Relaxed structures from a DFT study of interstitial H near the interface of SiO2 on Si(001) (model 2)

They can include metastable forms and reference structures, such as a clean host or a free molecule. Learned potentials proposed many of the starting structures, and made any amorphous part.

A periodic cell (H7O84Si167, charge +1), relaxed in r2SCAN:
258
Lattice="12.1738 0 0 0 12.1738 0 0.0833 -0.0539 29.9199" pbc="T T T"
H 0.215 8.328 0.132
Si 7.072 10.663 0.349
Si 4.146 5.249 0.695
Si 0.947 0.4 0.805
O 8.747 5.801 0.816
O 7.102 9.107 0.946
Si 10.022 3.077 1.045
H 3.566 1.172 1.071
Si 11.414 7.87 1.14
Si 4.961 1.668 1.201
Si 0.03 4.113 1.192
O 3.962 6.779 1.186
O 2.031 11.401 1.16
Si 10.896 11.691 1.233
O 2.952 9.073 1.911
Si 8.716 4.727 2.154
H 7.561 7 2.182
Si 6.167 12.079 2.175
Si 1.124 2.333 2.284
Si 4.745 3.689 2.342
Si 7.247 8.415 2.449
Si 9.882 1.204 2.452
Si 12.076 6.053 2.49
Si 3.511 7.644 2.492
Si 10.925 9.727 2.495
Si 2.49 10.545 2.476
Si 6.717 4.327 3.493
Si 7.906 0.643 3.61
Si 4.333 11.476 3.629
Si 2.95 3 3.673
Si 10.244 5.497 3.805
Si 1.781 6.673 3.763
Si 5.398 8.017 3.812
Si 9.044 9.179 3.766
Si 0.605 10.23 3.85
Si 11.622 1.822 3.856
Si 7.294 2.496 4.943
Si 3.661 1.162 4.975
Si 6.073 6.085 4.992
Si 10.946 3.668 5.137
Si 2.38 4.816 5.075
Si 9.646 7.334 5.131
Si 8.48 11.029 5.069
Si 0.016 12.124 5.138
Si 1.181 8.44 5.206
Si 4.836 9.792 5.176
Si 5.475 1.848 6.339
Si 1.872 0.566 6.426
Si 9.087 3.038 6.411
Si 4.249 5.448 6.38
Si 10.321 11.561 6.443
Si 0.587 4.267 6.49
Si 7.831 6.691 6.451
Si 11.494 7.879 6.502
Si 3.018 9.121 6.5
Si 6.688 10.386 6.46
Si 6.08 0.045 7.766
Si 9.718 1.216 7.783
Si 1.222 2.397 7.782
Si 4.854 3.634 7.759
Si 8.482 4.857 7.789
Si 3.645 7.271 7.785
Si 7.256 8.534 7.799
Si 10.912 9.739 7.816
Si 2.422 10.95 7.838
Si 12.136 6.072 7.856
Si 7.904 0.602 9.139
Si 11.563 1.784 9.143
Si 3.035 3.022 9.144
Si 4.27 11.586 9.142
Si 6.668 4.24 9.151
Si 10.301 5.449 9.179
Si 1.813 6.704 9.165
Si 5.44 7.918 9.158
Si 9.085 9.121 9.153
Si 0.576 10.345 9.169
Si 3.64 1.2 10.526
Si 7.27 2.393 10.501
Si 10.928 3.597 10.496
Si 2.425 4.862 10.489
Si 6.079 6.095 10.494
Si 9.709 7.312 10.507
Si 1.201 8.534 10.535
Si 4.848 9.763 10.507
Si 8.502 10.951 10.511
Si 12.157 12.145 10.551
Si 9.1 2.959 11.843
Si 0.585 4.244 11.819
Si 4.258 5.475 11.839
Si 1.835 0.559 11.904
Si 5.462 1.791 11.893
Si 7.893 6.727 11.865
Si 11.523 7.931 11.876
Si 3.025 9.185 11.885
Si 6.674 10.367 11.86
Si 10.331 11.504 11.902
Si 8.485 4.827 13.111
Si 9.684 1.133 13.239
Si 1.233 2.434 13.165
Si 4.886 3.655 13.201
Si 12.105 6.066 13.154
Si 3.671 7.332 13.155
Si 7.333 8.594 13.231
Si 10.959 9.715 13.34
Si 6.013 12.123 13.281
Si 2.41 10.936 13.371
Si 1.786 6.734 14.395
Si 11.58 1.784 14.466
Si 3.067 3.03 14.523
Si 6.727 4.267 14.544
Si 10.253 5.422 14.486
Si 5.502 7.949 14.522
Si 7.843 0.513 14.621
Si 9.117 9.154 14.717
Si 0.579 10.333 14.782
Si 4.251 11.493 14.765
Si 2.525 4.976 15.706
Si 10.955 3.59 15.787
Si 6.335 6.195 15.836
Si 7.381 2.447 15.866
Si 9.384 7.106 15.893
Si 12.131 0.13 16.026
Si 3.656 1.272 15.978
Si 1.143 8.339 15.991
Si 4.848 9.559 16.122
Si 8.468 10.969 16.164
O 7.849 6.648 16.455
Si 0.591 4.474 16.959
Si 4.204 6.017 17.05
Si 11.471 7.278 17.148
Si 5.553 1.984 17.214
Si 9.343 2.579 17.187
Si 10.084 0.25 17.253
Si 1.779 0.889 17.345
Si 3.202 8.217 17.294
Si 6.739 9.933 17.547
O 12.103 5.841 17.617
O 5.276 3.305 18.124
O 6.065 0.835 18.236
H 2.138 11.924 18.226
Si 1.429 2.971 18.507
O 11.322 8.08 18.546
O 9.147 3.339 18.651
Si 4.227 4.383 18.724
O 3.012 8.546 18.896
Si 6.019 11.596 19.006
O 2.844 3.593 19.06
O 9.852 10.138 19.206
O 8.816 7.808 19.432
Si 7.265 8.362 19.35
Si 10.454 11.627 19.411
O 6.231 7.096 19.484
Si 10.216 8.619 19.571
O 4.506 11.39 19.564
O 0.41 2.855 19.764
O 12.026 11.631 19.858
O 4.826 4.931 20.124
Si 8.886 3.192 20.243
O 7.038 11.678 20.271
O 7.869 1.969 20.51
Si 2.945 8.355 20.503
H 7.04 9.174 20.569
O 2.295 0.039 20.745
O 9.625 0.067 20.664
Si 5.355 6.361 20.654
O 8.198 4.497 20.919
O 1.442 7.945 20.932
Si 3.635 11.304 20.918
Si 8.092 0.456 21.032
O 10.281 2.901 21.008
O 4.065 7.285 21.008
O 10.947 8.627 21.004
Si 11.87 2.711 21.196
O 3.26 9.766 21.209
Si 0.732 12.074 21.155
Si 12.203 7.893 21.716
O 0.12 1.262 21.772
O 11.772 6.339 21.782
O 6.297 6 21.934
O 4.533 11.816 22.151
O 0.182 3.808 22.262
Si 7.333 4.79 22.266
O 0.7 10.935 22.278
H 7.906 0.338 22.48
O 6.587 3.426 22.755
Si 12.079 5.246 22.914
O 0.127 8.595 23.187
O 8.303 5.219 23.499
Si 0.079 10.178 23.542
Si 4.597 0.027 23.707
O 1.225 5.74 23.689
O 4.959 1.592 23.772
O 10.749 10.744 23.755
O 10.882 5.253 23.988
Si 6.133 2.634 24.093
O 3.157 11.902 24.384
Si 9.468 4.741 24.514
O 5.729 11.365 24.484
O 9.569 3.129 24.641
O 8.24 10.636 24.684
O 7.349 1.814 24.801
O 6.381 8.859 24.886
O 0.981 10.471 24.865
O 3.308 5.218 25.04
O 5.699 6.329 24.953
Si 9.754 11.082 24.978
O 5.554 3.725 25.129
O 9.694 0.517 25.224
Si 1.717 5.38 25.167
Si 6.752 10.392 25.234
Si 8.857 1.893 25.394
Si 4.818 5.093 25.513
Si 2.413 10.959 25.454
O 1.053 3.955 25.602
Si 6.116 7.606 25.845
O 3.339 9.68 25.822
O 9.207 5.39 25.981
O 1.316 6.597 26.169
O 10.317 10.156 26.185
O 2.98 2.42 26.606
O 7.459 7.266 26.704
O 0.514 1.556 26.815
Si 1.448 2.902 26.773
O 4.928 7.923 26.894
O 6.674 10.578 26.859
O 2.196 11.729 26.86
O 8.792 2.25 26.975
O 4.823 5.191 27.133
H 3.702 2.701 27.178
Si 8.344 6.01 27.174
Si 3.773 8.991 27.228
Si 1.135 7.426 27.543
O 12.063 8.498 27.461
Si 11.172 9.871 27.511
Si 0.955 0.216 27.646
O 7.397 4.873 27.837
O 12.041 11.206 27.798
O 2.482 8.268 27.889
O 5.523 2.962 28.115
O 1.204 3.705 28.145
O 5.517 0.332 28.177
Si 5.847 4.553 28.188
O 4.438 10.078 28.242
Si 5.847 10.904 28.236
O 9.393 6.59 28.322
O 9.386 0.166 28.429
Si 8.921 1.718 28.479
O 0.901 6.299 28.712
O 10.069 9.77 28.727
Si 5.91 1.664 29.017
O 1.306 0.709 29.155
O 7.512 1.733 29.271
Si 1.343 4.817 29.284
O 9.883 2.69 29.352
Si 9.444 11.098 29.51
O 5.539 5.166 29.643
O 2.908 4.816 29.749
Si 9.729 6.73 29.872

A periodic cell (H7O84Si167, net moment 1 μB), relaxed in r2SCAN:
258
Lattice="12.1738 0 0 0 12.1738 0 0.0833 -0.0539 29.9199" pbc="T T T"
H 0.019 8.308 0.08
Si 7.457 9.761 0.08
Si 4.136 5.277 0.708
Si 0.918 0.455 0.806
O 8.449 6 0.91
Si 9.982 3.157 0.998
Si 11.129 7.875 1.012
H 3.546 1.207 1.051
Si 12.15 4.179 1.188
O 4.012 6.826 1.184
O 2.006 11.471 1.198
Si 4.939 1.677 1.27
Si 10.869 11.754 1.267
H 7.372 7.52 1.925
O 2.938 9.14 1.901
Si 8.629 4.831 2.061
Si 1.069 2.399 2.278
Si 9.82 1.29 2.439
Si 4.709 3.728 2.371
Si 11.976 6.164 2.416
Si 7.107 8.914 2.356
Si 5.998 0.024 2.502
Si 3.499 7.702 2.47
Si 10.891 9.735 2.46
Si 2.43 10.584 2.501
Si 6.694 4.378 3.487
Si 7.893 0.709 3.688
Si 2.891 3.053 3.678
Si 1.714 6.73 3.694
Si 8.988 9.286 3.738
Si 10.185 5.534 3.752
Si 5.376 8.15 3.78
Si 0.536 10.256 3.844
Si 4.178 11.535 3.792
Si 11.569 1.867 3.851
Si 6.048 6.182 4.943
Si 7.252 2.577 4.98
Si 2.323 4.894 5.044
Si 12.143 -0.008 5.132
Si 3.56 1.255 5.056
Si 10.894 3.729 5.117
Si 9.579 7.39 5.069
Si 8.461 11.083 5.116
Si 1.141 8.471 5.188
Si 4.765 9.821 5.246
Si 4.21 5.523 6.337
Si 5.43 1.905 6.359
Si 9.058 3.1 6.428
Si 7.794 6.749 6.431
Si 1.783 0.626 6.471
Si 0.538 4.324 6.472
Si 11.434 7.921 6.463
Si 2.945 9.145 6.534
Si 6.646 10.437 6.48
Si 10.296 11.614 6.472
Si 4.811 3.71 7.747
Si 6.038 0.096 7.78
Si 9.684 1.273 7.798
Si 1.157 2.467 7.8
Si 8.443 4.921 7.788
Si 12.084 6.124 7.84
Si 3.6 7.302 7.797
Si 7.221 8.577 7.802
Si 10.881 9.771 7.814
Si 2.368 10.994 7.853
Si 7.868 0.646 9.145
Si 2.997 3.075 9.138
Si 6.629 4.292 9.147
Si 4.228 11.625 9.147
Si 11.516 1.839 9.166
Si 10.263 5.498 9.18
Si 1.765 6.734 9.165
Si 5.403 7.955 9.158
Si 9.053 9.158 9.154
Si 0.534 10.377 9.182
Si 3.605 1.245 10.522
Si 7.233 2.44 10.5
Si 10.884 3.648 10.51
Si 2.383 4.9 10.496
Si 6.046 6.137 10.5
Si 9.677 7.353 10.514
Si 1.169 8.565 10.54
Si 4.815 9.8 10.509
Si 8.472 10.989 10.511
Si 12.12 0.01 10.556
Si 0.549 4.276 11.829
Si 4.226 5.507 11.84
Si 1.805 0.591 11.902
Si 5.431 1.824 11.892
Si 9.061 2.996 11.851
Si 7.863 6.759 11.871
Si 11.495 7.961 11.882
Si 2.996 9.212 11.886
Si 6.646 10.398 11.86
Si 10.299 11.536 11.906
Si 8.452 4.859 13.121
Si 9.652 1.163 13.241
Si 1.202 2.461 13.166
Si 4.859 3.686 13.203
Si 12.077 6.098 13.164
Si 3.644 7.36 13.159
Si 7.307 8.625 13.235
Si 5.989 -0.021 13.282
Si 10.935 9.744 13.342
Si 2.386 10.964 13.37
Si 1.764 6.757 14.401
Si 11.554 1.802 14.465
Si 3.04 3.052 14.52
Si 10.227 5.445 14.493
Si 5.48 7.968 14.525
Si 7.82 0.534 14.629
Si 6.702 4.284 14.556
Si 9.097 9.175 14.718
Si 0.559 10.355 14.784
Si 4.231 11.509 14.764
Si 2.505 4.994 15.707
Si 10.935 3.607 15.785
Si 6.315 6.215 15.839
Si 7.363 2.462 15.881
Si 9.364 7.129 15.899
Si 12.111 0.149 16.025
Si 3.637 1.29 15.968
Si 1.126 8.362 15.998
Si 4.832 9.574 16.128
Si 8.456 10.985 16.169
O 7.828 6.671 16.463
Si 0.572 4.488 16.956
Si 4.188 6.027 17.051
Si 5.529 1.986 17.215
Si 9.336 2.589 17.192
Si 11.455 7.295 17.151
Si 10.075 0.259 17.27
Si 1.765 0.906 17.337
Si 3.19 8.222 17.296
Si 6.737 9.926 17.546
O 12.083 5.853 17.613
O 5.251 3.306 18.125
O 6.014 0.827 18.238
H 2.123 11.944 18.222
Si 1.413 2.983 18.5
O 11.319 8.083 18.558
O 9.167 3.357 18.654
Si 4.211 4.391 18.727
O 3.009 8.518 18.904
Si 6.009 11.582 18.997
O 2.821 3.612 19.063
O 9.858 10.138 19.22
Si 7.266 8.357 19.366
Si 10.46 11.626 19.429
O 6.249 7.079 19.514
O 8.82 7.814 19.459
Si 10.223 8.621 19.592
O 4.502 11.33 19.554
O 0.391 2.842 19.751
O 12.031 11.618 19.879
O 4.822 4.921 20.127
Si 8.895 3.186 20.242
O 7.035 11.677 20.255
O 7.876 1.958 20.472
Si 2.941 8.315 20.509
H 7.03 9.18 20.575
O 2.317 0.028 20.739
O 9.623 0.056 20.682
Si 5.367 6.337 20.677
O 8.201 4.481 20.922
O 1.443 7.874 20.924
Si 3.636 11.261 20.912
Si 8.086 0.454 21.023
O 10.283 2.88 21.017
O 4.08 7.271 21.023
O 10.968 8.627 21.018
Si 11.875 2.701 21.195
O 3.221 9.735 21.209
Si 0.755 12.066 21.165
Si 12.213 7.867 21.729
O 0.142 1.257 21.772
O 11.735 6.33 21.815
O 6.301 5.951 21.956
O 4.566 11.734 22.131
O 0.2 3.805 22.244
Si 7.346 4.743 22.285
O 0.754 10.936 22.297
H 7.882 0.35 22.469
O 6.619 3.362 22.753
Si 12.08 5.225 22.93
O 0.189 8.582 23.186
O 8.334 5.148 23.506
Si 0.145 10.161 23.558
O 5.029 1.486 23.741
O 1.234 5.735 23.676
O 10.81 10.714 23.747
Si 4.662 12.098 23.692
O 10.898 5.182 24.012
Si 6.177 2.547 24.086
O 5.788 11.233 24.445
O 3.229 11.819 24.384
Si 9.486 4.647 24.532
O 9.601 3.031 24.622
O 8.294 10.54 24.633
O 7.388 1.728 24.798
O 3.367 5.162 24.93
O 6.459 8.73 24.88
O 1.046 10.443 24.883
O 5.762 6.198 24.983
Si 9.794 11.007 24.966
O 5.575 3.611 25.125
Si 1.787 5.37 25.134
O 9.721 0.434 25.233
Si 6.817 10.271 25.208
Si 8.89 1.811 25.407
Si 4.838 4.979 25.508
Si 2.483 10.915 25.485
O 1.104 3.967 25.602
Si 6.195 7.482 25.857
O 3.388 9.628 25.869
O 9.209 5.234 26.004
O 1.464 6.596 26.14
O 10.353 10.072 26.16
O 3.06 2.481 26.553
O 7.523 7.132 26.71
O 0.599 1.572 26.782
Si 1.521 2.922 26.769
O 6.753 10.478 26.826
O 4.988 7.825 26.879
O 2.296 11.744 26.863
O 8.819 2.156 26.987
O 4.76 5.017 27.125
H 3.75 2.58 27.219
Si 8.368 5.85 27.226
Si 3.86 8.909 27.251
O 12.216 8.518 27.354
Si 11.301 9.86 27.441
Si 1.226 7.402 27.523
Si 1.028 0.236 27.615
O 12.099 11.247 27.653
O 7.334 4.721 27.791
O 2.582 8.198 27.937
O 5.498 2.79 28.176
O 1.284 3.685 28.16
Si 5.802 4.403 28.189
O 4.553 9.975 28.261
Si 6.034 10.667 28.291
O 5.8 0.105 28.445
O 9.405 6.299 28.39
O 9.295 0.068 28.46
Si 8.957 1.656 28.507
O 0.91 6.284 28.663
O 10.31 9.762 28.719
O 1.314 0.704 29.145
Si 6.008 1.559 29.138
O 9.993 2.594 29.33
Si 1.323 4.824 29.287
O 7.59 1.825 29.356
O 8.081 8.217 29.484
Si 9.542 10.993 29.512
O 5.491 5.084 29.616
O 2.864 4.863 29.822
Si 9.188 7.064 29.824

A periodic cell (H7O84Si167, net moment 1 μB), relaxed in r2SCAN:
258
Lattice="12.1738 0 0 0 12.1738 0 0.0833 -0.0539 29.9199" pbc="T T T"
H 0.068 8.212 0.121
Si 9.165 6.989 0.194
H 5.6 7.96 0.325
Si 6.937 10.805 0.396
O 8.091 8.133 0.576
Si 4.036 5.205 0.667
Si 0.91 0.379 0.806
O 8.549 5.716 0.997
H 3.52 1.206 1.102
Si 10.035 3.044 1.083
O 3.633 6.7 1.118
Si 11.241 7.753 1.103
O 2.014 11.39 1.145
Si 4.908 1.731 1.197
Si 0.024 4.099 1.225
Si 6.633 8.615 1.165
Si 10.865 11.627 1.254
O 2.967 9.073 1.911
Si 6.138 0.019 2.187
Si 8.719 4.64 2.224
Si 1.119 2.313 2.287
Si 4.726 3.725 2.353
Si 9.904 1.165 2.47
Si 12.073 6.058 2.493
Si 3.491 7.616 2.464
Si 10.957 9.637 2.474
Si 2.491 10.544 2.463
Si 5.631 8 3.419
Si 6.732 4.256 3.518
Si 7.921 0.633 3.619
Si 4.343 11.484 3.602
Si 2.947 2.984 3.673
Si 10.279 5.447 3.832
Si 1.775 6.665 3.777
Si 9.134 9.154 3.813
Si 0.612 10.209 3.839
Si 11.637 1.797 3.872
Si 6.145 6.129 4.857
Si 3.675 1.149 4.972
Si 7.304 2.456 4.976
Si 4.961 9.69 4.971
Si 2.399 4.81 5.07
Si 9.687 7.3 5.132
Si 8.496 11 5.054
Si 0.041 12.097 5.134
Si 10.976 3.639 5.161
Si 1.206 8.433 5.204
Si 5.486 1.818 6.346
Si 4.309 5.476 6.297
Si 1.895 0.549 6.418
Si 9.108 3.017 6.421
Si 7.849 6.681 6.415
Si 3.125 9.083 6.388
Si 6.696 10.346 6.405
Si 10.342 11.544 6.434
Si 0.62 4.248 6.5
Si 11.53 7.865 6.507
Si 6.09 0 7.739
Si 4.892 3.652 7.711
Si 3.686 7.26 7.74
Si 9.741 1.196 7.783
Si 1.253 2.379 7.782
Si 8.495 4.851 7.771
Si 7.278 8.518 7.77
Si 10.934 9.723 7.807
Si 2.493 10.905 7.769
Si 12.167 6.057 7.857
Si 7.917 0.571 9.116
Si 11.589 1.77 9.135
Si 3.075 3.03 9.115
Si 6.689 4.231 9.135
Si 1.855 6.698 9.14
Si 5.465 7.905 9.136
Si 9.101 9.109 9.137
Si 0.631 10.322 9.121
Si 4.291 11.563 9.127
Si 10.318 5.443 9.164
Si 3.67 1.196 10.497
Si 7.287 2.373 10.476
Si 10.947 3.589 10.48
Si 2.455 4.858 10.471
Si 6.101 6.086 10.48
Si 9.727 7.303 10.496
Si 1.232 8.523 10.514
Si 4.87 9.746 10.495
Si 8.522 10.936 10.501
Si 12.2 12.121 10.52
Si 9.117 2.946 11.823
Si 0.607 4.242 11.798
Si 4.282 5.47 11.829
Si 1.862 0.559 11.883
Si 5.483 1.78 11.877
Si 7.912 6.718 11.856
Si 11.547 7.927 11.857
Si 3.047 9.177 11.875
Si 6.693 10.357 11.851
Si 10.364 11.491 11.877
Si 1.25 2.432 13.149
Si 8.502 4.814 13.098
Si 12.126 6.061 13.138
Si 3.691 7.325 13.148
Si 9.711 1.122 13.218
Si 4.906 3.646 13.187
Si 7.351 8.587 13.225
Si 10.981 9.709 13.328
Si 6.03 12.115 13.272
Si 2.432 10.937 13.357
Si 1.804 6.729 14.386
Si 11.597 1.785 14.457
Si 3.082 3.029 14.511
Si 6.743 4.26 14.534
Si 10.272 5.417 14.471
Si 5.519 7.948 14.518
Si 7.867 0.507 14.604
Si 9.136 9.152 14.708
Si 0.599 10.337 14.771
Si 4.266 11.493 14.762
Si 2.54 4.972 15.701
Si 10.97 3.59 15.786
Si 6.352 6.192 15.825
Si 7.397 2.438 15.854
Si 9.402 7.101 15.878
Si 12.145 0.134 16.023
Si 3.664 1.275 15.974
Si 1.161 8.34 15.977
Si 4.86 9.559 16.122
Si 8.484 10.971 16.158
O 7.868 6.642 16.444
Si 0.607 4.475 16.96
Si 4.221 6.02 17.04
Si 11.488 7.281 17.133
Si 10.092 0.262 17.25
Si 5.567 1.984 17.204
Si 9.347 2.592 17.189
Si 3.212 8.215 17.297
Si 1.787 0.899 17.35
Si 6.75 9.942 17.547
O 12.121 5.847 17.611
O 5.311 3.317 18.105
O 6.054 0.838 18.24
H 2.151 11.933 18.228
Si 1.45 2.987 18.521
O 11.337 8.093 18.526
O 9.128 3.361 18.648
Si 4.259 4.39 18.713
O 3.003 8.532 18.901
O 2.881 3.593 19.047
Si 6.02 11.599 19.012
O 9.87 10.15 19.196
Si 7.285 8.373 19.349
O 8.837 7.817 19.419
Si 10.457 11.644 19.408
O 6.25 7.109 19.492
Si 10.236 8.631 19.556
O 4.512 11.384 19.581
O 0.46 2.911 19.804
O 12.03 11.665 19.854
O 4.858 4.936 20.114
Si 8.888 3.205 20.247
O 7.038 11.691 20.276
O 7.869 1.982 20.508
Si 2.946 8.345 20.511
H 7.074 9.186 20.569
O 9.622 0.072 20.662
Si 5.375 6.365 20.658
O 2.3 0.037 20.753
Si 3.637 11.301 20.934
Si 8.093 0.47 21.036
O 10.295 2.881 20.971
O 8.232 4.505 20.964
O 4.077 7.282 21.005
O 1.448 7.925 20.955
O 10.968 8.642 20.987
Si 11.879 2.735 21.213
O 3.257 9.761 21.212
Si 0.734 12.09 21.159
Si 12.2 7.897 21.73
O 0.14 1.284 21.778
O 11.735 6.354 21.806
O 6.313 6.009 21.939
O 4.525 11.815 22.172
O 0.12 3.828 22.311
Si 7.349 4.805 22.304
O 0.676 10.945 22.272
H 7.91 0.357 22.484
O 6.598 3.437 22.771
Si 12.031 5.273 22.958
O 0.111 8.615 23.191
Si 12.231 10.199 23.547
O 8.281 5.25 23.559
Si 4.588 0.048 23.727
O 1.187 5.771 23.708
O 4.96 1.612 23.774
O 10.727 10.766 23.759
O 10.845 5.305 24.042
Si 6.127 2.66 24.115
O 3.143 11.936 24.397
O 5.716 11.388 24.509
Si 9.439 4.796 24.605
O 9.55 3.18 24.702
O 8.223 10.678 24.718
O 7.341 1.844 24.83
O 6.379 8.893 24.94
O 0.969 10.499 24.856
O 3.289 5.243 25
O 5.677 6.375 24.975
Si 9.745 11.11 24.998
O 5.531 3.764 25.126
O 9.693 0.55 25.224
Si 1.699 5.395 25.178
Si 6.739 10.429 25.281
Si 8.85 1.92 25.429
Si 4.79 5.133 25.511
Si 2.396 10.983 25.461
O 1.048 3.955 25.582
O 3.325 9.705 25.819
Si 6.105 7.635 25.895
O 9.188 5.446 26.069
O 1.307 6.599 26.195
O 10.316 10.172 26.186
O 2.917 2.447 26.709
O 0.47 1.542 26.795
Si 1.373 2.911 26.787
O 7.43 7.288 26.76
O 4.905 7.962 26.927
O 6.651 10.643 26.9
O 2.165 11.739 26.868
O 8.79 2.246 27.009
O 4.746 5.233 27.126
Si 3.746 9.031 27.241
H 3.626 2.776 27.272
Si 8.313 6.041 27.292
O 12.034 8.496 27.476
Si 11.136 9.868 27.538
Si 1.118 7.434 27.575
Si 0.917 0.218 27.653
O 7.31 4.873 27.822
O 12.013 11.202 27.819
O 2.45 8.314 27.89
O 5.414 0.414 28.122
O 5.415 3.015 28.121
O 1.003 3.719 28.123
Si 5.766 4.598 28.192
O 4.397 10.138 28.241
Si 5.785 11 28.251
O 9.298 0.156 28.484
Si 8.87 1.719 28.519
O 9.246 6.555 28.518
O 0.957 6.299 28.74
O 10.007 9.781 28.721
Si 5.831 1.715 29.002
O 1.265 0.719 29.159
O 7.431 1.794 29.248
Si 1.29 4.784 29.284
O 9.846 2.66 29.399
Si 9.364 11.069 29.548
O 5.45 5.22 29.643
O 2.878 4.623 29.674
